Relaxed structures: amorphous Sn49Ga40In11 oxide

A learned potential made each cell by melting and quenching, and DFT then relaxed it at 0 K.

A cell of the glass, with its volume free (Ga14In4O63Sn18), relaxed in r2SCAN+rVV10:
99
Lattice="10.7217 0 0 0 10.7217 0 0 0 10.7217" pbc="T T T"
O 1.199 1.397 0.123
Sn 8.692 9.54 0.118
Ga 2.703 2.618 0.151
O 1.17 6.315 0.285
Sn 7.573 3.938 0.663
O 8.831 5.503 0.713
Ga 3.01 5.954 0.705
O 4.273 10.207 0.68
O 9.84 8.028 0.823
Ga 10.645 5.25 1.064
O 0.775 3.688 1.345
Sn 10.356 1.951 1.366
O 9.655 0.015 1.547
O 6.033 0.954 1.814
O 7.664 8.994 1.792
O 3.236 2.377 1.936
In 5.538 8.345 1.855
O 3.612 7.392 1.971
O 8.594 2.617 2.126
O 6.65 6.551 2.117
Sn 8.587 7.029 2.149
O 6.348 3.699 2.291
O 2.94 5.064 2.34
Sn 4.114 0.617 2.626
O 10.264 6.025 2.703
O 2.351 10.628 3.06
Sn 1.936 3.561 3.188
Ga 9.049 9.835 3.166
Sn 7.077 1.957 3.311
O 0.522 2.088 3.256
O 5.005 9.628 3.343
In 6.164 5.248 3.654
Sn 2.944 6.61 3.766
O 9.062 8.035 3.857
O 7.813 0.164 4.098
O 5.212 1.64 4.112
Ga 0.076 6.572 4.34
O 1.426 5.183 4.429
O 1.452 7.841 4.443
O 8.124 5.452 4.485
O 10.34 10.417 4.461
Sn 1.407 0.744 4.563
O 4.33 5.481 4.591
O 2.743 2.573 4.791
O 6.35 7.553 4.923
O 8.251 2.5 5.007
Ga 5.205 9.02 5.011
Ga 4.534 2.821 5.386
O 6.012 3.952 5.415
Ga 8.118 7.139 5.526
O 3.802 7.841 5.486
Sn 9.101 0.779 5.66
O 2.711 10.451 5.77
O 0.238 1.666 5.996
O 10.015 6.691 5.998
Sn 7.933 4.158 6.171
O 5.516 10.204 6.35
In 5.252 6.304 6.413
Sn 2.088 8.488 6.391
O 8.324 8.709 6.64
O 7.372 5.951 6.967
O 0.453 9.334 7.036
O 4.536 2.175 7.111
O 9.766 3.99 7.069
O 1.95 6.566 7.289
Sn 3.821 0.359 7.395
O 8.098 0.453 7.393
Sn 0.16 5.582 7.424
Ga 0.789 2.43 7.603
O 4.379 4.951 7.705
O 7.289 3.101 7.8
Sn 6.793 9.49 7.773
Ga 9.748 8.553 7.853
O 5.664 7.747 7.953
O 3.258 9.204 7.964
O 1.429 4.127 8.101
O 2.082 1.096 8.223
O 10.322 1.437 8.618
Ga 2.858 5.384 8.622
In 5.374 3.502 8.762
O 10.34 7.002 8.777
Sn 8.417 1.911 8.939
O 5.299 10.466 8.884
O 7.872 8.375 9.271
Ga 0.938 0.144 9.409
Ga 6.535 6.909 9.404
O 10.172 9.629 9.448
O 3.379 6.831 9.779
O 4.162 1.984 9.879
Sn 3.798 8.801 9.855
O 7.63 0.296 10.038
O 6.486 5.155 9.972
O 6.656 2.555 10.206
O 1.813 9.24 10.199
O 3.09 4.375 10.289
Ga 0.513 7.891 10.274
O 9.239 2.984 10.463
O 5.575 8.092 10.547
Sn 5.647 0.815 10.593

A cell of the glass, with its volume free (Ga14In4O61Sn17), relaxed in r2SCAN+rVV10:
96
Lattice="10.5874 0 0 0 10.5874 0 0 0 10.5874" pbc="T T T"
O 3.419 4.336 0.155
Sn 0.067 0.144 0.419
O 8.42 7.814 0.411
O 5.998 1.224 0.686
Sn 2.267 2.676 0.655
O 8.676 10.528 0.679
O 5.856 8.757 0.812
Sn 9.816 6.363 0.992
Ga 4.539 5.291 1.269
O 8.299 2.875 1.443
Sn 4.701 10.397 1.391
O 6.409 5.735 1.493
O 3.282 1.241 1.682
O 0.551 1.769 1.707
Ga 6.963 7.496 1.701
O 10.553 4.602 1.849
Ga 2.298 8.047 1.761
Sn 7.539 1.05 1.9
O 0.931 9.654 1.851
O 0.768 7.067 2.227
O 3.332 6.41 2.402
O 2.423 3.602 2.464
O 8.586 6.694 2.641
O 3.344 9.393 2.634
Ga 9.821 3.031 2.748
O 5.014 3.989 2.67
O 6.075 0.086 2.946
Sn 1.958 0.413 3.025
Sn 1.49 5.227 3.107
O 8.89 1.324 3.322
In 6.858 4.778 3.295
O 5.93 7.714 3.325
O 8.63 4.095 3.842
Ga 3.784 3.276 3.866
O 8.278 9.154 3.927
O 2.827 1.706 4.341
O 0.439 3.464 4.346
Sn 9.477 7.46 4.277
In 4.415 6.598 4.368
O 0.585 0.628 4.529
Sn 6.268 9.317 4.499
O 0.341 6.06 4.598
O 2.9 4.903 4.709
Sn 9.207 0.169 4.924
O 5.899 5.306 5.105
O 5.069 2.73 5.2
O 4.51 10.108 5.231
O 10.36 8.901 5.332
Ga 1.304 2.161 5.383
Ga 9.563 4.31 5.435
O 2.947 7.612 5.395
O 7.137 0.27 5.617
O 8.458 6.356 5.57
Ga 5.39 1.095 6.013
O 9.085 2.544 5.951
O 5.854 8.01 6.011
In 1.713 6.052 6.242
Ga 5.766 4.008 6.44
Ga 3.577 8.997 6.491
O 9.686 0.302 6.921
O 10.465 4.878 6.966
Sn 7.301 7.141 7.025
O 1.844 2.401 7.096
O 1.968 9.998 7.135
O 6.478 2.4 7.31
Sn 0.05 9.174 7.347
O 4.484 0.569 7.564
Sn 8.382 1.732 7.581
O 0.947 7.495 7.607
O 6.994 5.303 7.696
O 8.786 8.306 7.725
O 4.54 4.418 7.785
O 3.637 7.968 8.069
O 2.142 5.451 8.213
Sn 2.594 0.945 8.251
O 7.465 0.399 8.826
O 6.541 8.165 8.764
Ga 3.063 4.022 8.871
Sn 10.516 4.679 8.92
O 9.183 2.876 9.022
Ga 5.766 5.072 9.062
Ga 2.023 7.141 9.086
In 5.587 1.487 9.222
O 3.598 2.273 9.404
O 10.223 9.576 9.394
Sn 8.165 9.186 9.52
O 1.267 3.462 9.674
Sn 4.745 8.277 9.692
O 6.294 3.522 9.905
O 1.576 0.878 9.997
O 0.515 6.359 10.019
O 4.279 10.242 9.976
O 4.909 6.291 10.101
O 8.898 5.173 10.157
Ga 8.04 3.567 10.364
O 2.792 7.978 10.566

A cell of the glass, with its volume free (Ga14In4O61Sn17), relaxed in r2SCAN+rVV10:
96
Lattice="10.5696 0 0 0 10.5696 0 0 0 10.5696" pbc="T T T"
In 5.131 1.23 0.013
O 3.233 4.763 0.119
Sn 5.997 7.424 0.306
O 9.584 7.698 0.33
Sn 8.388 9.533 0.282
O 5.924 3.375 0.604
O 8.81 3.906 0.755
Ga 9.347 5.778 0.772
O 3.429 2.205 0.887
O 2.062 9.855 1.053
Sn 7.629 2.376 1.313
Ga 1.891 6.064 1.316
Ga 10.512 3.208 1.424
O 0.4 5.056 1.407
O 6.749 8.929 1.506
O 9.459 1.557 1.561
Sn 4.215 3.848 1.793
O 5.899 6.181 1.872
O 6.002 1.036 2.146
O 9.102 9.59 2.206
O 4.097 8.174 2.299
O 8.677 6.374 2.435
O 1.291 7.412 2.501
O 3.128 5.414 2.564
Sn 2.4 9.066 2.831
O 0.628 2.782 3.116
O 7.704 3.293 3.145
In 10.001 7.86 3.222
Sn 7.345 9.625 3.33
In 10.255 0.893 3.371
O 5.395 4.475 3.441
Sn 7.31 5.333 3.432
Sn 4.565 6.601 3.407
O 3.582 2.826 3.545
Ga 4.773 0.893 3.587
O 3.096 0.189 3.717
O 0.666 9.726 3.871
O 8.306 0.652 4.103
O 5.701 9.857 4.448
O 6.288 6.837 4.479
Ga 7.481 2.186 4.63
O 8.466 8.478 4.591
Sn 1.907 3.111 4.658
O 5.674 1.876 4.88
O 8.57 5.017 4.947
O 2.641 8.385 4.885
Ga 4.812 3.541 5.026
O 1.343 5.008 5.063
O 3.9 6.005 5.269
O 1.053 1.476 5.354
O 0.055 7.284 5.402
Sn 1.99 10.246 5.499
Ga 10.198 5.477 5.601
Ga 2.178 6.745 5.699
O 6.119 4.412 5.987
O 8.208 2.487 6.219
O 3.399 3.047 6.163
Sn 9.328 8.754 6.391
O 3.653 0.092 6.535
Sn 5.614 6.326 6.482
Sn 5.685 9.909 6.519
Ga 7.899 4.281 6.753
O 0.325 10.014 6.754
O 7.785 9.986 6.945
O 9.814 4.508 7.092
O 5.183 8.14 7.094
O 7.529 6.215 7.178
Ga 3.93 1.765 7.487
O 2.143 6.927 7.489
O 5.732 0.993 7.62
In 7.782 1.436 8.026
O 9.637 7.716 8.047
O 4.797 5.377 8.171
O 9.864 1.936 8.355
O 7.402 3.512 8.492
O 1.853 4.245 8.536
Sn 0.63 0.47 8.574
O 2.357 1.46 8.612
Sn 10.448 3.857 8.85
Ga 8.174 6.716 8.831
Sn 2.994 5.904 8.917
O 1.644 9.28 8.878
O 4.497 2.79 9.04
Ga 5.913 4.239 9.302
O 9.626 5.567 9.488
Ga 0.226 8.088 9.494
O 7.304 8.336 9.579
O 9.894 9.969 9.636
Ga 2.637 2.98 9.859
O 4.738 9.958 9.921
O 6.874 5.82 9.972
O 4.205 7.334 10.02
O 1.728 7.05 10.236
Sn 3.086 8.993 10.201
O 7.392 0.91 10.324
O 0.784 2.796 10.387

A cell of the glass, with its volume free (Ga14In4O61Sn17), relaxed in r2SCAN+rVV10:
96
Lattice="10.5452 0 0 0 10.5452 0 0 0 10.5452" pbc="T T T"
Sn 4.244 3.336 0.14
O 7.384 4.975 0.132
O 5.623 9.56 0.097
O 10.388 10.123 0.363
O 3.435 1.369 0.541
O 10.343 2.549 0.509
Ga 1.526 0.724 0.632
Sn 0.898 4.306 0.681
O 4.147 7.236 0.895
O 9.707 7.127 1
O 2.271 9.484 1.048
Sn 5.966 8.064 1.404
O 1.604 6.084 1.545
O 2.693 3.618 1.608
Sn 9.376 9.042 1.634
O 5.056 4.321 1.745
O 8.008 3.102 1.976
Ga 6.878 4.679 2.054
O 1.235 1.41 2.409
In 3.531 5.737 2.406
O 9.107 0.348 2.539
Sn 9.847 2.309 2.513
O 6.475 6.475 2.542
O 7.588 8.793 2.522
O 0.084 4.234 2.593
Ga 0.058 6.308 2.706
Ga 3.068 9.576 2.659
O 4.855 9.014 2.852
O 10.476 8.255 3.087
O 6.513 0.833 3.432
Sn 2.758 2.505 3.386
O 3.515 0.619 3.54
O 8.893 6.061 3.498
Ga 7.58 7.386 3.833
O 6.88 4.138 4.036
O 2.485 8.514 4.042
O 2.787 4.529 4.148
Ga 5.151 10.373 4.137
O 4.51 6.38 4.264
Sn 8.296 0.187 4.398
Ga 6.364 2.432 4.448
O 9.262 2.068 4.494
O 4.546 2.798 4.538
O 0.95 6.363 4.514
O 1.282 2.711 4.824
Ga 8.277 4.976 4.9
Sn 0.642 8.402 4.926
O 10.4 10.261 4.981
O 7.832 8.91 5.116
Sn 1.145 4.651 5.539
Sn 4.484 4.655 5.473
O 7.316 6.464 5.523
Sn 3.843 7.856 5.467
O 4.891 9.469 5.696
O 7.075 1.325 5.76
Sn 0.14 1.492 5.925
O 9.646 4.53 5.99
O 10.035 7.7 6.44
O 2.101 8.396 6.562
O 5.972 4.186 6.667
O 1.968 0.846 6.755
O 2.871 3.959 6.813
O 3.909 6.299 6.758
Sn 8.058 7.767 6.893
O 9.372 0.818 7.235
O 0.397 3.034 7.415
O 1.035 5.63 7.432
In 7.371 1.561 7.76
Ga 0.805 7.442 7.804
Ga 2.183 9.901 7.819
O 6.274 7.508 7.902
Ga 9.697 4.492 7.98
Sn 2.158 2.4 8.136
O 8.572 6.154 8.247
O 6.031 0.024 8.266
Sn 2.979 5.442 8.346
O 8.048 3.513 8.363
In 6.505 5.274 8.369
O 8.428 9.091 8.396
O 0.641 9.123 8.527
O 4.028 2.147 8.621
Sn 9.815 10.514 9.017
Ga 6.663 8.94 9.107
O 3.482 9.578 9.062
O 2.181 7.065 9.214
O 1.241 0.975 9.303
O 4.645 4.956 9.375
O 2.235 3.943 9.619
Sn 4.782 0.597 9.724
O 8.248 0.986 9.673
O 10.13 4.997 9.829
Ga 8.667 6.307 10.256
O 5.928 2.262 10.351
Ga 3.002 8.257 10.375
In 8.091 2.892 10.459
O 7.351 7.74 10.476

A cell of the glass, with its volume free (Ga15In3O63Sn18), relaxed in r2SCAN+rVV10:
99
Lattice="10.7148 0 0 0 10.7148 0 0 0 10.7148" pbc="T T T"
Sn 2.349 7.943 0.001
O 9.897 0.598 0.087
O 0.8 6.516 0.074
O 6.369 9.659 0.211
O 2.061 1.183 0.313
O 0.731 3.789 0.492
O 6.535 6.262 0.575
O 3.467 6.537 0.796
O 4.984 1.274 0.95
Ga 6.363 2.51 0.943
In 4.815 5.009 1.038
O 8.01 1.803 1.061
O 3.304 3.433 1.092
O 9.141 5.35 1.426
Ga 0.288 5.359 1.441
O 8.692 8.746 1.433
Sn 6.862 7.962 1.508
Sn 4.765 10.103 1.58
Sn 8.508 10.667 1.552
Sn 1.682 2.446 1.934
O 2.171 8.563 1.986
O 6.425 3.956 2.056
O 4.993 8.221 2.246
O 6.622 10.357 2.634
Ga 3.267 7.069 2.686
O 0.857 0.714 2.916
O 0.097 3.262 2.86
O 1.273 6.065 2.869
O 3.512 0.059 2.979
Sn 8.02 4.792 2.995
O 7.543 6.836 3.038
O 4.215 5.499 3.076
O 8.895 0.352 3.504
Sn 1.785 9.702 3.622
O 2.745 2.69 3.695
Sn 10.126 1.878 4.095
O 8.38 3.072 4.054
Ga 3.868 4.151 4.203
Ga 0.37 6.728 4.307
O 2.994 7.949 4.376
O 5.207 2.769 4.471
O 9.414 5.758 4.5
O 0.302 8.605 4.539
Sn 3.822 1.244 4.649
Sn 7.147 10.308 4.574
O 6.788 5.074 4.747
O 6.144 8.38 4.867
Sn 7.562 6.986 5.013
O 5.25 10.653 5.248
O 8.435 8.996 5.425
O 2.689 10.319 5.405
O 0.128 0.475 5.474
Sn 6.901 3.199 5.55
Sn 4.332 8.784 5.645
O 7.514 1.214 5.809
O 10.693 3.079 5.901
O 3.233 4.524 5.873
O 0.755 6.103 6.004
Ga 10.12 9.487 6.059
O 3.245 1.881 6.509
Sn 9.805 4.942 6.512
O 4.552 6.987 6.58
O 8.288 6.484 6.776
O 8.294 3.666 7.001
In 2.607 6.227 6.974
Sn 0.142 1.549 7.207
O 5.698 3.206 7.234
Ga 3.831 3.531 7.348
Ga 3.124 0.358 7.535
O 10.047 8.347 7.545
O 3.971 9.442 7.545
O 9.482 0.151 7.575
Ga 7.742 0.688 7.575
O 6.849 9.853 7.877
In 7.916 8.053 8.122
Ga 5.294 6.257 8.2
O 1.421 0.379 8.254
O 0.1 5.226 8.352
O 3.853 5.158 8.415
Ga 6.956 3.577 8.638
O 2.081 7.425 8.633
O 6.822 5.416 8.734
O 2.541 3.049 8.806
O 4.395 0.849 8.912
O 10.501 2.493 8.932
O 7.511 1.75 9.008
O 5.915 7.785 8.984
Sn 0.095 7.297 9.056
Sn 5.252 9.656 9.161
Ga 0.952 3.898 9.396
O 8.902 7.122 9.702
O 8.329 3.869 10.032
Ga 0.831 0.136 10.071
Ga 9.026 2.156 10.125
O 5.485 3.4 10.207
O 0.734 9.045 10.183
Sn 3.74 2.197 10.268
Ga 8.031 5.624 10.382
O 3.735 9.446 10.562

A cell of the glass, with its volume free (Ga14In4O63Sn18), relaxed in r2SCAN+rVV10:
99
Lattice="10.7741 0 0 0 10.7741 0 0 0 10.7741" pbc="T T T"
O 0.224 1.961 0.146
O 3.363 4.922 0.179
O 5.688 3.436 0.261
Ga 1.828 5.988 0.39
O 4.916 0.843 0.537
O 6.466 8.3 0.535
O 7.887 0.337 0.617
O 0.135 7.092 0.579
Ga 8.27 9.267 0.694
Sn 2.915 0.843 0.833
Sn 7.374 4.517 0.951
O 0.741 4.597 1.09
In 1.214 8.956 1.183
Ga 4.527 4.335 1.398
O 10.067 9.646 1.397
O 2.528 7.32 1.555
O 8.515 5.973 1.665
Ga 0.465 2.834 1.931
O 5.9 5.621 1.892
Ga 10.262 5.777 1.927
In 6.342 0.875 2.07
O 7.429 2.802 2.061
O 2.269 2.238 2.249
O 2.628 10.192 2.208
Sn 6.103 7.881 2.469
O 7.805 9.146 2.491
O 9.923 1.605 2.627
O 5.244 9.603 2.91
O 4.333 3.97 3.174
O 10.178 4.067 3.187
Sn 9.385 10.354 3.198
O 0.386 6.669 3.319
Sn 2.478 6.886 3.515
O 4.478 6.911 3.54
O 4.898 1.185 3.695
Sn 8.591 2.774 3.737
O 7.726 0.742 3.799
Sn 3.318 2.435 4.139
Sn 5.745 5.3 4.139
O 6.933 7.02 4.057
Sn 3.655 10.024 4.061
O 0.375 10.5 4.122
O 2.132 5.212 4.434
O 7.185 3.961 4.464
O 2.279 8.586 4.523
Ga 0.133 5.131 4.561
O 9.431 8.782 4.574
O 1.508 2.921 4.976
O 2.731 0.674 5.054
Ga 8.354 7.418 5.083
In 6.283 0.462 5.333
O 9.274 5.866 5.257
Ga 0.432 8.929 5.269
O 9.479 2.213 5.53
In 0.647 1.164 5.672
O 4.011 3.369 5.829
O 4.942 9.744 5.776
O 5.635 5.556 6.075
Sn 2.324 4.366 6.303
O 0.741 7.378 6.338
O 6.424 2.17 6.398
O 0.349 4.707 6.404
O 7.999 0.129 6.672
Ga 5.828 3.885 6.734
O 0.071 10.089 6.737
Ga 10.096 6.242 6.895
O 8.622 7.716 7
O 3.136 6.056 7.09
Sn 8.294 2.144 7.178
O 7.784 4.091 7.437
Ga 4.665 9.732 7.659
O 1.442 1.258 7.808
Ga 2.011 7.437 7.772
O 2.846 9.135 7.831
Sn 8.569 9.503 7.911
O 4.615 0.624 8.339
O 2.173 3.989 8.322
O 6.446 9.043 8.291
O 9.872 2.663 8.548
O 4.996 3.767 8.453
Sn 1.12 10.195 8.507
O 9.92 5.79 8.703
O 0.43 8.351 8.769
Sn 3.723 5.286 8.947
Ga 8.608 4.502 8.997
O 7.318 1.77 9.072
O 9.712 10.71 9.125
Sn 1.166 2.602 9.23
O 4.724 6.96 9.18
O 2.055 6.457 9.401
Sn 6.546 7.426 9.518
Sn 5.238 2.017 9.554
Ga 10.122 7.275 9.742
O 8.551 8.32 9.787
O 7.324 5.63 9.886
O 2.972 2.197 10.152
Sn 9.012 1.573 10.258
O 1.829 10.298 10.428
O 8.8 3.604 10.64
